Relaxed structures from a DFT study of interstitial H near the interface of pseudomorphic Al0.25Ga0.75N on GaN(0001)

They can include metastable forms and reference structures, such as a clean host or a free molecule. Learned potentials proposed many of the starting structures, and made any amorphous part.

A periodic cell (Al20Ga140HN160, charge +1), relaxed in r2SCAN:
321
Lattice="12.7344 0 0 0 11.0283 0 0 0 25.7721" pbc="T T T"
N 3.175 1.842 0.665
N 9.553 1.844 0.655
N 12.73 1.846 0.71
N 1.585 4.598 0.709
N 4.771 4.603 0.71
N 7.953 4.597 0.716
N 11.139 4.599 0.706
N 3.177 7.358 0.708
N 6.363 7.361 0.662
N 9.545 7.362 0.705
N 12.73 7.355 0.662
N 1.587 10.113 0.709
N 4.765 10.113 0.716
N 7.951 10.123 0.699
N 11.137 10.112 0.704
N 6.33 1.856 0.763
Ga 1.582 0.922 1.349
Ga 7.969 0.928 1.331
Ga 11.141 0.92 1.347
Ga 3.172 3.678 1.348
Ga 9.552 3.678 1.345
Ga 1.579 6.44 1.341
Ga 7.952 6.448 1.341
Ga 11.143 6.442 1.339
Ga 4.773 6.452 1.346
Ga 6.361 9.189 1.346
Ga 9.549 9.197 1.349
Ga 12.729 9.185 1.34
Ga 4.725 0.901 1.395
Ga 6.364 3.721 1.396
Ga 12.729 3.682 1.354
Ga 3.17 9.189 1.357
N 1.587 0.924 3.296
N 4.761 0.921 3.32
N 7.952 0.93 3.279
N 11.134 0.924 3.293
N 3.179 3.678 3.296
N 6.361 3.687 3.321
N 9.546 3.679 3.292
N 12.729 3.681 3.3
N 1.585 6.438 3.292
N 4.772 6.44 3.294
N 7.952 6.44 3.291
N 11.138 6.439 3.29
N 3.177 9.194 3.302
N 6.362 9.194 3.293
N 9.543 9.198 3.294
N 12.729 9.192 3.291
Ga 6.363 1.842 3.945
Ga 9.545 1.843 3.939
Ga 12.727 1.843 3.939
Ga 1.585 4.601 3.938
Ga 4.763 4.606 3.948
Ga 7.962 4.606 3.946
Ga 11.138 4.602 3.937
Ga 3.176 7.355 3.939
Ga 6.364 7.357 3.942
Ga 9.547 7.358 3.934
Ga 12.729 7.356 3.938
Ga 1.584 10.113 3.939
Ga 4.769 10.105 3.95
Ga 7.953 10.117 3.934
Ga 11.138 10.113 3.936
Ga 3.169 1.846 3.954
N 3.178 1.843 5.897
N 6.364 1.841 5.89
N 9.546 1.841 5.886
N 12.73 1.841 5.888
N 1.588 4.599 5.887
N 4.77 4.6 5.894
N 7.957 4.6 5.891
N 11.138 4.599 5.886
N 3.18 7.355 5.888
N 6.364 7.356 5.889
N 9.547 7.357 5.885
N 12.731 7.356 5.887
N 1.588 10.113 5.888
N 4.772 10.111 5.894
N 7.955 10.115 5.883
N 11.139 10.113 5.885
Ga 1.585 0.921 6.532
Ga 4.771 0.922 6.532
Ga 7.956 0.922 6.531
Ga 11.139 0.922 6.528
Ga 3.178 3.682 6.535
Ga 6.364 3.681 6.532
Ga 9.549 3.679 6.53
Ga 12.73 3.68 6.529
Ga 1.588 6.436 6.529
Ga 4.771 6.439 6.532
Ga 7.957 6.438 6.53
Ga 11.138 6.437 6.527
Ga 3.178 9.192 6.532
Ga 6.365 9.194 6.531
Ga 9.547 9.194 6.527
Ga 12.73 9.193 6.528
N 1.589 0.921 8.481
N 4.774 0.921 8.481
N 7.957 0.921 8.48
N 11.14 0.921 8.478
N 3.181 3.679 8.483
N 6.365 3.678 8.483
N 9.549 3.678 8.479
N 12.732 3.678 8.481
N 1.59 6.435 8.479
N 4.774 6.436 8.481
N 7.957 6.436 8.48
N 11.14 6.435 8.478
N 3.181 9.192 8.484
N 6.366 9.193 8.48
N 9.548 9.193 8.48
N 12.732 9.193 8.479
Ga 3.182 1.84 9.118
Ga 6.366 1.839 9.12
Ga 9.549 1.84 9.117
Ga 12.732 1.839 9.119
Ga 1.591 4.598 9.12
Ga 4.773 4.598 9.121
Ga 7.959 4.598 9.119
Ga 11.14 4.598 9.118
Ga 3.182 7.353 9.12
Ga 6.366 7.354 9.118
Ga 9.55 7.353 9.118
Ga 12.732 7.354 9.116
Ga 1.588 10.112 9.12
Ga 4.775 10.112 9.12
Ga 7.957 10.112 9.12
Ga 11.142 10.112 9.118
N 0 1.836 11.072
N 3.184 1.839 11.068
N 6.368 1.836 11.074
N 9.551 1.839 11.068
N 1.595 4.597 11.073
N 4.774 4.597 11.074
N 7.962 4.597 11.073
N 11.14 4.597 11.072
N 0 7.353 11.066
N 3.184 7.35 11.073
N 6.367 7.353 11.069
N 9.551 7.35 11.072
N 1.59 10.111 11.073
N 4.778 10.111 11.073
N 7.957 10.111 11.073
N 11.145 10.111 11.072
Ga 1.594 0.92 11.71
Ga 4.774 0.92 11.711
Ga 7.961 0.921 11.711
Ga 11.142 0.92 11.71
Ga 0 3.677 11.699
Ga 3.184 3.675 11.711
Ga 6.367 3.677 11.7
Ga 9.551 3.675 11.71
Ga 1.59 6.435 11.711
Ga 4.777 6.435 11.712
Ga 7.958 6.435 11.71
Ga 11.145 6.435 11.709
Ga 0 9.189 11.709
Ga 3.184 9.191 11.7
Ga 6.367 9.189 11.711
Ga 9.551 9.191 11.699
N 0.003 3.676 13.645
N 6.369 3.675 13.648
N 3.186 9.189 13.647
N 9.552 9.189 13.646
N 1.626 0.936 13.67
N 4.747 0.936 13.671
N 7.992 0.936 13.672
N 11.114 0.936 13.67
N 3.186 3.64 13.671
N 9.553 3.64 13.67
N 4.808 6.45 13.671
N 7.93 6.45 13.669
N 1.563 6.45 13.67
N 11.176 6.451 13.668
N 0.003 9.153 13.668
N 6.369 9.153 13.672
Ga 0.004 1.838 14.281
Al 3.187 1.837 14.272
Ga 6.37 1.838 14.284
Al 9.554 1.837 14.27
Ga 1.594 4.594 14.283
Ga 4.778 4.594 14.285
Ga 7.96 4.594 14.283
Ga 11.146 4.595 14.281
Al 0.003 7.351 14.27
Ga 3.186 7.351 14.284
Al 6.369 7.35 14.271
Ga 9.553 7.35 14.281
Ga 1.594 10.108 14.282
Ga 4.777 10.108 14.283
Ga 7.962 10.108 14.283
Ga 11.146 10.107 14.279
N 3.189 1.837 16.168
N 9.556 1.836 16.167
N 0.007 1.873 16.238
N 6.372 1.871 16.245
N 1.566 4.576 16.241
N 4.811 4.575 16.244
N 7.93 4.575 16.242
N 11.179 4.576 16.239
N 0.004 7.35 16.165
N 6.37 7.348 16.167
N 3.188 7.386 16.243
N 9.554 7.383 16.239
N 1.627 10.089 16.241
N 4.747 10.09 16.242
N 7.994 10.088 16.243
N 11.117 10.087 16.236
Ga 1.603 0.92 16.839
Ga 4.774 0.92 16.841
Ga 7.97 0.92 16.837
Ga 11.146 0.918 16.831
Al 0.005 3.675 16.834
Ga 3.187 3.668 16.841
Al 6.371 3.674 16.839
Ga 9.555 3.671 16.834
Ga 1.59 6.435 16.84
Ga 4.784 6.434 16.842
Ga 7.957 6.434 16.841
Ga 11.153 6.434 16.839
Ga 0.005 9.18 16.838
Al 3.187 9.188 16.837
Ga 6.368 9.179 16.835
Al 9.558 9.185 16.83
N 0.006 3.675 18.729
N 6.372 3.672 18.738
N 3.189 9.188 18.732
N 9.562 9.181 18.723
N 1.634 0.935 18.8
N 4.75 0.935 18.806
N 8.002 0.932 18.805
N 11.124 0.931 18.789
N 3.188 3.636 18.803
N 9.556 3.642 18.794
N 1.563 6.45 18.801
N 4.812 6.447 18.805
N 7.93 6.447 18.804
N 11.182 6.449 18.8
N 0.006 9.148 18.799
N 6.367 9.144 18.797
Ga 0.01 1.843 19.392
Al 3.188 1.837 19.398
Ga 6.374 1.84 19.393
Al 9.574 1.841 19.372
Ga 1.59 4.591 19.399
Ga 4.783 4.589 19.401
Ga 7.96 4.588 19.401
Ga 11.156 4.591 19.397
Al 0.005 7.349 19.398
Al 6.371 7.346 19.399
Ga 3.186 7.356 19.399
Ga 9.558 7.351 19.398
Ga 1.601 10.103 19.397
Ga 4.773 10.102 19.398
Ga 7.972 10.086 19.372
Ga 11.145 10.102 19.393
N 3.193 1.837 21.294
N 9.59 1.844 21.259
N 0.004 7.349 21.291
N 6.371 7.348 21.294
N 8.001 10.059 21.335
N 0.014 1.878 21.353
N 6.392 1.858 21.378
N 1.564 4.576 21.363
N 4.814 4.569 21.37
N 7.928 4.566 21.372
N 11.181 4.574 21.361
N 3.187 7.39 21.362
N 9.555 7.38 21.362
N 1.628 10.087 21.36
N 4.747 10.09 21.367
N 11.115 10.085 21.358
Ga 8.022 0.887 21.836
Ga 4.775 0.92 21.947
Ga 11.162 0.917 21.949
Ga 1.601 0.918 21.952
Al 0.006 3.675 21.961
Ga 3.183 3.668 21.962
Al 6.37 3.665 21.957
Ga 9.562 3.665 21.955
Ga 1.588 6.436 21.961
Ga 4.782 6.438 21.954
Ga 7.956 6.431 21.963
Ga 11.155 6.433 21.961
Ga 0.005 9.178 21.96
Al 3.184 9.189 21.963
Ga 6.369 9.179 21.954
Al 9.561 9.177 21.957
N 8.203 0.88 23.815
N 1.606 0.928 23.913
N 4.669 0.93 23.922
N 11.161 0.927 23.911
H 7.568 1.671 23.904
N 3.178 3.637 23.93
N 9.553 3.63 23.921
N -0.001 3.678 23.859
N 6.348 3.68 23.873
N 7.919 6.447 23.926
N 1.555 6.456 23.922
N 4.805 6.477 23.917
N 11.175 6.456 23.921
N -0.001 9.143 23.919
N 3.178 9.196 23.86
N 6.362 9.164 23.92
N 9.546 9.195 23.856
Ga 0.014 1.848 24.531
Al 3.102 1.84 24.54
Al 9.676 1.852 24.546
Ga 1.576 4.604 24.531
Ga 7.967 4.594 24.544
Ga 11.151 4.604 24.527
Ga 4.735 4.655 24.534
Ga 3.169 7.368 24.529
Al 6.368 7.358 24.537
Ga 9.551 7.356 24.526
Al 12.732 7.351 24.536
Ga 1.585 10.102 24.529
Ga 4.757 10.092 24.543
Ga 7.958 10.076 24.535
Ga 11.148 10.1 24.525
Ga 5.938 2.039 24.72

A periodic cell (Al20Ga140HN160, net moment 1 μB), relaxed in r2SCAN:
321
Lattice="12.7344 0 0 0 11.0283 0 0 0 25.7721" pbc="T T T"
N 0.003 1.845 0.71
N 3.186 1.84 0.658
N 6.366 1.839 0.703
N 9.551 1.847 0.672
N 1.602 4.596 0.706
N 4.793 4.597 0.7
N 11.155 4.6 0.713
N 0.007 7.356 0.663
N 3.192 7.353 0.706
N 6.374 7.358 0.67
N 9.559 7.367 0.713
N 1.597 10.11 0.707
N 4.773 10.109 0.708
N 7.963 10.115 0.708
N 11.146 10.117 0.708
N 7.992 4.624 0.777
Ga 1.599 0.923 1.34
Ga 4.762 0.92 1.347
Ga 7.966 0.925 1.348
Ga 11.145 0.926 1.346
Ga 3.191 3.669 1.339
Ga 6.37 3.674 1.346
Ga 1.593 6.438 1.341
Ga 4.785 6.442 1.347
Ga 0.005 9.189 1.341
Ga 6.367 9.196 1.345
Ga 0.017 3.678 1.359
Ga 9.591 3.655 1.391
Ga 11.16 6.446 1.351
Ga 7.956 6.491 1.399
Ga 3.184 9.189 1.354
Ga 9.558 9.209 1.361
N 1.598 0.924 3.292
N 4.777 0.924 3.294
N 7.965 0.925 3.296
N 11.145 0.925 3.296
N 0.008 3.681 3.304
N 3.193 3.678 3.289
N 6.378 3.681 3.29
N 9.563 3.676 3.32
N 1.595 6.437 3.292
N 4.784 6.437 3.295
N 7.963 6.449 3.325
N 11.149 6.439 3.299
N 0.004 9.192 3.293
N 3.187 9.192 3.301
N 6.37 9.194 3.296
N 9.555 9.198 3.305
Ga 0.006 1.841 3.939
Ga 3.186 1.842 3.941
Ga 6.371 1.841 3.938
Ga 1.602 4.6 3.938
Ga 4.782 4.598 3.936
Ga 7.965 4.6 3.946
Ga 0.008 7.357 3.942
Ga 3.187 7.354 3.938
Ga 1.595 10.113 3.937
Ga 4.777 10.114 3.939
Ga 7.96 10.114 3.942
Ga 11.15 10.115 3.941
Ga 9.556 1.835 3.954
Ga 11.156 4.603 3.951
Ga 6.364 7.363 3.955
Ga 9.564 7.363 3.954
N 0.002 1.841 5.89
N 3.185 1.841 5.89
N 6.369 1.842 5.888
N 9.553 1.839 5.899
N 1.596 4.598 5.889
N 4.779 4.598 5.887
N 7.962 4.598 5.894
N 11.147 4.6 5.897
N 0.003 7.355 5.892
N 3.186 7.354 5.889
N 6.367 7.357 5.9
N 9.556 7.357 5.899
N 1.594 10.112 5.888
N 4.777 10.113 5.89
N 7.96 10.113 5.892
N 11.146 10.113 5.891
Ga 1.594 0.921 6.529
Ga 4.777 0.922 6.529
Ga 7.959 0.922 6.533
Ga 11.147 0.921 6.533
Ga 0.005 3.678 6.532
Ga 3.187 3.679 6.529
Ga 6.369 3.679 6.532
Ga 9.554 3.679 6.533
Ga 1.595 6.436 6.53
Ga 4.775 6.435 6.532
Ga 7.961 6.437 6.533
Ga 11.147 6.437 6.536
Ga 0.003 9.194 6.53
Ga 3.185 9.193 6.529
Ga 6.368 9.196 6.534
Ga 9.553 9.196 6.535
N 1.592 0.92 8.481
N 4.776 0.921 8.481
N 7.958 0.921 8.484
N 11.143 0.92 8.484
N 0.001 3.678 8.486
N 3.184 3.678 8.481
N 6.367 3.678 8.486
N 9.551 3.678 8.484
N 1.592 6.435 8.482
N 4.775 6.434 8.483
N 7.959 6.435 8.484
N 11.143 6.435 8.486
N 0 9.192 8.482
N 3.184 9.191 8.484
N 6.367 9.193 8.485
N 9.551 9.193 8.488
Ga 0.001 1.838 9.12
Ga 3.183 1.84 9.117
Ga 6.366 1.838 9.121
Ga 9.551 1.84 9.119
Ga 1.593 4.597 9.12
Ga 4.774 4.597 9.121
Ga 7.96 4.597 9.121
Ga 11.142 4.597 9.121
Ga 0.001 7.354 9.119
Ga 3.183 7.352 9.12
Ga 6.367 7.354 9.118
Ga 9.551 7.353 9.122
Ga 1.591 10.111 9.119
Ga 4.775 10.112 9.12
Ga 7.957 10.112 9.122
Ga 11.144 10.112 9.122
N 3.181 1.838 11.069
N 6.364 1.836 11.076
N 9.548 1.838 11.071
N 12.731 1.836 11.075
N 1.591 4.597 11.075
N 4.77 4.596 11.076
N 7.958 4.597 11.076
N 11.137 4.597 11.076
N 3.181 7.35 11.075
N 9.548 7.35 11.076
N 6.364 7.352 11.07
N 12.732 7.353 11.07
N 1.586 10.111 11.074
N 4.775 10.111 11.075
N 7.954 10.111 11.077
N 11.142 10.111 11.076
Ga 1.59 0.92 11.71
Ga 4.77 0.92 11.71
Ga 7.957 0.92 11.712
Ga 11.138 0.92 11.711
Ga 3.18 3.674 11.71
Ga 6.364 3.676 11.701
Ga 9.548 3.675 11.712
Ga 12.731 3.676 11.7
Ga 1.587 6.434 11.711
Ga 4.774 6.434 11.711
Ga 7.954 6.434 11.712
Ga 11.141 6.434 11.712
Ga 3.18 9.19 11.698
Ga 6.364 9.188 11.71
Ga 9.548 9.19 11.701
Ga 12.731 9.189 11.712
N 6.362 3.675 13.649
N 12.728 3.675 13.648
N 3.178 9.189 13.646
N 9.546 9.188 13.649
N 1.616 0.935 13.67
N 4.739 0.935 13.671
N 7.985 0.936 13.673
N 11.106 0.936 13.672
N 3.178 3.639 13.671
N 9.545 3.639 13.673
N 1.555 6.45 13.671
N 4.801 6.45 13.672
N 7.923 6.449 13.673
N 11.168 6.45 13.673
N 6.362 9.152 13.671
N 12.729 9.153 13.672
Al 3.176 1.836 14.267
Ga 6.362 1.837 14.283
Al 9.546 1.837 14.271
Ga 12.728 1.837 14.283
Ga 1.584 4.594 14.282
Ga 4.77 4.594 14.282
Ga 7.953 4.594 14.285
Ga 11.137 4.594 14.284
Ga 3.177 7.351 14.281
Al 6.363 7.351 14.27
Ga 9.546 7.351 14.285
Al 12.729 7.351 14.272
Ga 1.586 10.108 14.282
Ga 4.769 10.106 14.28
Ga 7.954 10.107 14.282
Ga 11.137 10.108 14.284
N 3.173 1.834 16.161
N 9.545 1.838 16.166
N 6.359 1.87 16.242
N 12.726 1.872 16.242
N 1.55 4.575 16.239
N 4.797 4.575 16.242
N 7.92 4.574 16.245
N 11.164 4.575 16.244
N 6.362 7.35 16.165
N 3.175 7.385 16.238
N 9.544 7.385 16.244
N 12.726 7.35 16.166
N 1.615 10.089 16.24
N 4.737 10.085 16.238
N 7.984 10.087 16.24
N 11.104 10.09 16.243
Ga 1.588 0.919 16.839
Ga 4.756 0.916 16.831
Ga 7.961 0.918 16.834
Ga 11.129 0.921 16.841
Ga 3.171 3.664 16.831
Al 6.358 3.673 16.835
Ga 9.543 3.667 16.842
Al 12.725 3.674 16.837
Ga 1.577 6.434 16.839
Ga 4.773 6.438 16.834
Ga 7.946 6.434 16.841
Ga 11.142 6.435 16.842
Al 3.174 9.187 16.834
Ga 6.36 9.18 16.838
Al 9.544 9.188 16.838
Ga 12.727 9.181 16.841
N 6.353 3.67 18.733
N 12.721 3.673 18.731
N 3.172 9.185 18.727
N 9.544 9.187 18.732
N 1.612 0.934 18.798
N 4.723 0.927 18.788
N 7.989 0.931 18.793
N 11.098 0.937 18.802
N 3.165 3.631 18.789
N 9.54 3.636 18.806
N 1.549 6.449 18.799
N 7.919 6.448 18.805
N 11.168 6.45 18.803
N 4.8 6.455 18.792
N 6.36 9.147 18.799
N 12.725 9.149 18.8
Al 3.17 1.832 19.393
Ga 6.353 1.82 19.367
Al 9.541 1.835 19.401
Ga 12.724 1.841 19.399
Ga 1.573 4.589 19.396
Ga 4.754 4.595 19.369
Ga 7.942 4.588 19.394
Ga 11.139 4.591 19.401
Al 6.359 7.349 19.398
Ga 3.173 7.356 19.397
Ga 9.546 7.357 19.4
Al 12.727 7.351 19.4
Ga 1.588 10.103 19.399
Ga 4.758 10.096 19.394
Ga 7.957 10.101 19.397
Ga 11.13 10.105 19.4
N 3.171 1.833 21.285
N 6.345 1.838 21.32
N 9.536 1.843 21.298
N 4.768 4.581 21.326
N 6.363 7.346 21.293
N 12.729 7.352 21.292
N 12.723 1.875 21.36
N 1.544 4.574 21.357
N 7.891 4.562 21.376
N 11.161 4.576 21.368
N 3.176 7.383 21.358
N 9.544 7.388 21.366
N 1.617 10.087 21.36
N 4.731 10.073 21.354
N 7.984 10.087 21.36
N 11.104 10.094 21.36
Al 6.298 3.638 21.837
Ga 4.746 0.9 21.948
Ga 7.946 6.432 21.95
Ga 1.586 0.918 21.962
Ga 7.951 0.918 21.954
Ga 11.127 0.926 21.965
Ga 3.162 3.662 21.954
Ga 9.535 3.674 21.953
Al 12.726 3.672 21.958
Ga 1.578 6.433 21.961
Ga 4.773 6.434 21.953
Ga 11.147 6.44 21.962
Al 3.172 9.18 21.961
Ga 6.359 9.179 21.962
Al 9.546 9.196 21.956
Ga 12.728 9.184 21.963
N 6.199 3.522 23.745
H 7.199 3.689 23.843
N 1.616 0.937 23.919
N 4.699 0.892 23.91
N 7.981 0.951 23.919
N 11.097 0.961 23.924
N 3.193 3.631 23.916
N 0.019 3.672 23.853
N 9.564 3.658 23.934
N 1.559 6.448 23.921
N 4.825 6.449 23.917
N 7.952 6.513 23.923
N 11.185 6.463 23.927
N 3.172 9.172 23.855
N 6.366 9.151 23.922
N 9.559 9.229 23.852
N 12.731 9.156 23.922
Ga 6.31 1.725 24.542
Ga -0.001 1.841 24.532
Al 3.17 1.829 24.534
Ga 1.602 4.592 24.529
Ga 4.756 4.613 24.536
Ga 11.219 4.604 24.537
Ga 3.182 7.35 24.529
Al 0.014 7.362 24.539
Al 6.364 7.367 24.549
Ga 9.603 7.438 24.537
Ga 1.594 10.106 24.529
Ga 4.75 10.076 24.53
Ga 7.96 10.112 24.53
Ga 11.15 10.132 24.531
Al 9.54 1.842 24.553
Ga 8.332 4.866 24.728

A periodic cell (Al20Ga140HN160, net moment 1 μB), relaxed in r2SCAN:
321
Lattice="12.7344 0 0 0 11.0283 0 0 0 25.7721" pbc="T T T"
N 0.002 1.836 0.72
N 3.186 1.836 0.669
N 6.371 1.838 0.717
N 9.554 1.825 0.699
N 1.595 4.59 0.718
N 4.784 4.591 0.712
N 7.966 4.59 0.704
N 11.153 4.592 0.74
N 0.001 7.348 0.673
N 6.368 7.349 0.671
N 9.552 7.35 0.719
N 3.185 7.351 0.715
N 1.594 10.105 0.716
N 4.774 10.107 0.716
N 7.961 10.103 0.719
N 11.142 10.102 0.721
Ga 1.602 0.918 1.349
Ga 4.771 0.92 1.348
Ga 3.19 3.667 1.348
Ga 1.589 6.433 1.349
Ga 4.78 6.433 1.348
Ga 7.954 6.433 1.349
Ga 6.365 9.181 1.35
Ga 7.959 0.912 1.361
Ga 11.147 0.912 1.363
Ga 0.011 3.669 1.372
Ga 6.372 3.674 1.358
Ga 9.553 3.665 1.356
Ga 11.151 6.44 1.36
Ga 0.004 9.18 1.351
Ga 3.185 9.188 1.359
Ga 9.55 9.187 1.365
N 1.595 0.918 3.3
N 4.774 0.918 3.299
N 7.959 0.916 3.307
N 11.143 0.916 3.308
N 0.003 3.672 3.314
N 3.186 3.672 3.298
N 6.37 3.675 3.304
N 9.551 3.672 3.303
N 1.59 6.432 3.3
N 4.777 6.431 3.298
N 7.957 6.431 3.298
N 11.145 6.433 3.306
N 0.001 9.185 3.301
N 3.184 9.188 3.306
N 6.367 9.185 3.3
N 9.55 9.188 3.31
Ga 0.003 1.833 3.947
Ga 3.184 1.836 3.945
Ga 6.366 1.836 3.943
Ga 9.551 1.835 3.948
Ga 1.596 4.594 3.944
Ga 4.776 4.594 3.94
Ga 7.96 4.594 3.944
Ga 11.143 4.593 3.945
Ga 3.184 7.35 3.941
Ga 6.366 7.349 3.944
Ga 9.549 7.349 3.945
Ga 0.002 7.35 3.948
Ga 1.592 10.107 3.942
Ga 4.776 10.108 3.941
Ga 7.957 10.105 3.945
Ga 11.144 10.105 3.946
N 3.181 1.837 5.895
N 6.365 1.838 5.894
N 9.549 1.837 5.897
N 12.733 1.836 5.897
N 1.591 4.594 5.895
N 4.774 4.594 5.893
N 7.957 4.594 5.895
N 11.14 4.594 5.896
N 3.182 7.351 5.893
N 6.365 7.351 5.894
N 9.548 7.35 5.896
N 12.732 7.351 5.897
N 1.589 10.108 5.894
N 4.773 10.109 5.893
N 7.956 10.108 5.896
N 11.14 10.107 5.897
Ga 1.59 0.917 6.533
Ga 4.773 0.918 6.532
Ga 7.956 0.918 6.533
Ga 11.141 0.917 6.534
Ga 3.182 3.676 6.532
Ga 6.364 3.676 6.533
Ga 9.548 3.675 6.534
Ga 12.733 3.675 6.533
Ga 1.59 6.432 6.533
Ga 4.772 6.432 6.531
Ga 7.956 6.432 6.533
Ga 11.14 6.432 6.533
Ga 3.181 9.189 6.531
Ga 6.364 9.189 6.532
Ga 9.548 9.189 6.534
Ga 12.732 9.19 6.534
N 1.587 0.919 8.486
N 4.771 0.919 8.485
N 7.954 0.919 8.485
N 11.138 0.919 8.486
N 3.179 3.676 8.485
N 6.363 3.676 8.488
N 9.546 3.677 8.486
N 12.73 3.676 8.488
N 1.587 6.433 8.485
N 4.771 6.433 8.484
N 7.955 6.433 8.486
N 11.138 6.433 8.486
N 3.179 9.191 8.486
N 6.362 9.191 8.485
N 9.547 9.19 8.489
N 12.73 9.191 8.486
Ga 3.179 1.838 9.118
Ga 6.362 1.837 9.121
Ga 9.546 1.838 9.12
Ga 12.73 1.837 9.122
Ga 1.588 4.596 9.121
Ga 4.769 4.596 9.121
Ga 7.955 4.596 9.122
Ga 11.137 4.596 9.122
Ga 3.179 7.351 9.12
Ga 6.362 7.353 9.118
Ga 9.546 7.351 9.122
Ga 12.73 7.352 9.119
Ga 1.586 10.11 9.121
Ga 4.771 10.11 9.12
Ga 7.953 10.11 9.12
Ga 11.139 10.11 9.122
N 3.176 1.839 11.071
N 6.36 1.837 11.077
N 9.544 1.84 11.073
N 12.727 1.837 11.078
N 1.586 4.598 11.077
N 4.765 4.598 11.077
N 7.954 4.598 11.079
N 11.133 4.598 11.078
N 3.175 7.351 11.076
N 6.36 7.354 11.072
N 9.544 7.351 11.079
N 12.727 7.354 11.072
N 1.582 10.112 11.077
N 4.77 10.112 11.075
N 7.95 10.113 11.076
N 11.139 10.113 11.078
Ga 1.586 0.921 11.712
Ga 4.765 0.921 11.71
Ga 7.954 0.922 11.711
Ga 11.134 0.922 11.713
Ga 3.175 3.675 11.71
Ga 6.359 3.678 11.7
Ga 9.543 3.676 11.713
Ga 12.727 3.677 11.702
Ga 1.582 6.436 11.712
Ga 4.768 6.437 11.708
Ga 7.95 6.436 11.712
Ga 11.137 6.435 11.712
Ga 3.176 9.192 11.7
Ga 6.36 9.192 11.709
Ga 9.544 9.193 11.7
Ga 12.727 9.19 11.713
N 3.174 9.193 13.649
N 9.543 9.194 13.649
N 1.613 0.939 13.674
N 4.734 0.94 13.671
N 7.983 0.94 13.673
N 11.103 0.94 13.677
N 3.171 3.642 13.672
N 9.541 3.643 13.678
N 6.357 3.679 13.651
N 12.724 3.678 13.652
N 1.551 6.453 13.674
N 4.795 6.455 13.669
N 7.918 6.455 13.675
N 11.165 6.452 13.674
N 6.358 9.16 13.671
N 12.725 9.156 13.676
Al 3.173 1.84 14.271
Ga 6.357 1.838 14.278
Al 9.542 1.84 14.274
Ga 12.726 1.841 14.286
Ga 1.581 4.598 14.285
Ga 4.762 4.6 14.276
Ga 7.948 4.598 14.282
Ga 11.134 4.597 14.286
Ga 3.173 7.356 14.283
Al 6.354 7.359 14.264
Ga 9.545 7.357 14.279
Al 12.725 7.354 14.274
Ga 1.583 10.112 14.285
Ga 4.764 10.113 14.282
Ga 7.95 10.112 14.283
Ga 11.134 10.112 14.286
N 3.172 1.841 16.168
N 9.541 1.842 16.173
N 6.356 1.871 16.237
N 12.725 1.877 16.247
N 1.547 4.58 16.246
N 4.787 4.584 16.234
N 7.912 4.584 16.249
N 3.17 7.392 16.243
N 6.347 7.364 16.158
N 9.545 7.396 16.239
N 12.722 7.353 16.171
N 1.612 10.094 16.245
N 4.73 10.097 16.241
N 7.98 10.096 16.243
N 11.103 10.095 16.247
N 11.161 4.579 16.251
Ga 1.589 0.924 16.844
Ga 4.757 0.925 16.84
Ga 7.954 0.925 16.841
Ga 11.13 0.925 16.843
Ga 3.169 3.672 16.839
Al 6.34 3.674 16.812
Ga 9.539 3.672 16.837
Al 12.724 3.677 16.841
Ga 1.574 6.44 16.843
Ga 4.767 6.442 16.836
Ga 11.137 6.44 16.843
Ga 7.937 6.46 16.814
Al 3.172 9.194 16.839
Ga 6.353 9.194 16.837
Al 9.541 9.196 16.837
Ga 12.726 9.184 16.843
N 6.325 3.669 18.704
N 12.72 3.676 18.739
N 3.174 9.194 18.733
N 9.54 9.194 18.734
N 1.617 0.939 18.806
N 4.732 0.945 18.802
N 7.985 0.944 18.807
N 11.101 0.941 18.807
N 3.168 3.64 18.8
N 9.517 3.65 18.82
N 11.159 6.448 18.812
N 1.546 6.454 18.804
N 4.794 6.457 18.799
N 7.902 6.488 18.771
N 12.726 9.148 18.805
N 6.353 9.17 18.797
Ga 7.886 4.625 19.273
Al 3.175 1.842 19.403
Ga 6.357 1.845 19.398
Al 9.542 1.839 19.395
Ga 12.73 1.842 19.405
Ga 1.578 4.596 19.399
Ga 4.758 4.599 19.398
Ga 11.134 4.588 19.395
Al 12.723 7.349 19.407
Ga 3.17 7.364 19.404
Al 6.341 7.376 19.39
Ga 9.536 7.363 19.397
Ga 1.589 10.105 19.406
Ga 4.755 10.116 19.403
Ga 7.954 10.11 19.404
Ga 11.131 10.102 19.396
N 3.184 1.844 21.294
N 9.574 1.776 21.297
H 8.785 4.612 21.318
N 7.776 4.72 21.263
N 12.722 7.333 21.299
N 6.32 7.402 21.282
N 0.003 1.87 21.373
N 6.379 1.881 21.363
N 1.58 4.581 21.361
N 4.815 4.583 21.36
N 11.201 4.559 21.376
N 3.171 7.395 21.364
N 9.536 7.381 21.365
N 1.618 10.086 21.367
N 4.727 10.11 21.364
N 7.987 10.089 21.368
N 11.115 10.053 21.36
Ga 11.186 0.843 21.98
Ga 1.611 0.915 21.976
Ga 4.764 0.931 21.974
Ga 7.955 0.908 21.988
Al 0.066 3.67 21.978
Ga 3.195 3.67 21.973
Al 6.342 3.662 21.978
Ga 1.584 6.438 21.976
Ga 4.764 6.446 21.971
Ga 11.139 6.439 21.991
Ga 7.888 6.561 21.988
Ga 0.009 9.16 21.975
Al 3.179 9.194 21.974
Ga 6.342 9.215 21.975
Al 9.546 9.186 21.975
Ga 9.92 3.396 22.16
N 1.632 0.937 23.93
N 4.746 0.942 23.928
N 7.999 0.934 23.938
N 11.113 0.928 23.933
N 3.193 3.634 23.927
N 0.008 3.671 23.867
N 6.382 3.674 23.856
N 1.558 6.449 23.931
N 11.177 6.447 23.939
N 4.811 6.453 23.925
N 7.919 6.456 23.926
N 0.003 9.143 23.93
N 3.185 9.19 23.865
N 6.364 9.151 23.929
N 9.551 9.184 23.866
N 9.581 3.607 23.989
Ga 0.01 1.835 24.547
Al 3.189 1.837 24.548
Ga 6.37 1.839 24.545
Ga 1.603 4.592 24.544
Ga 4.785 4.595 24.538
Ga 7.954 4.596 24.532
Ga 3.184 7.358 24.539
Ga 9.551 7.356 24.548
Ga 1.599 10.104 24.541
Ga 4.769 10.109 24.541
Ga 7.96 10.096 24.545
Ga 11.143 10.09 24.548
Al 9.553 1.791 24.599
Ga 11.186 4.607 24.586
Al 0.006 7.35 24.552
Al 6.357 7.356 24.554
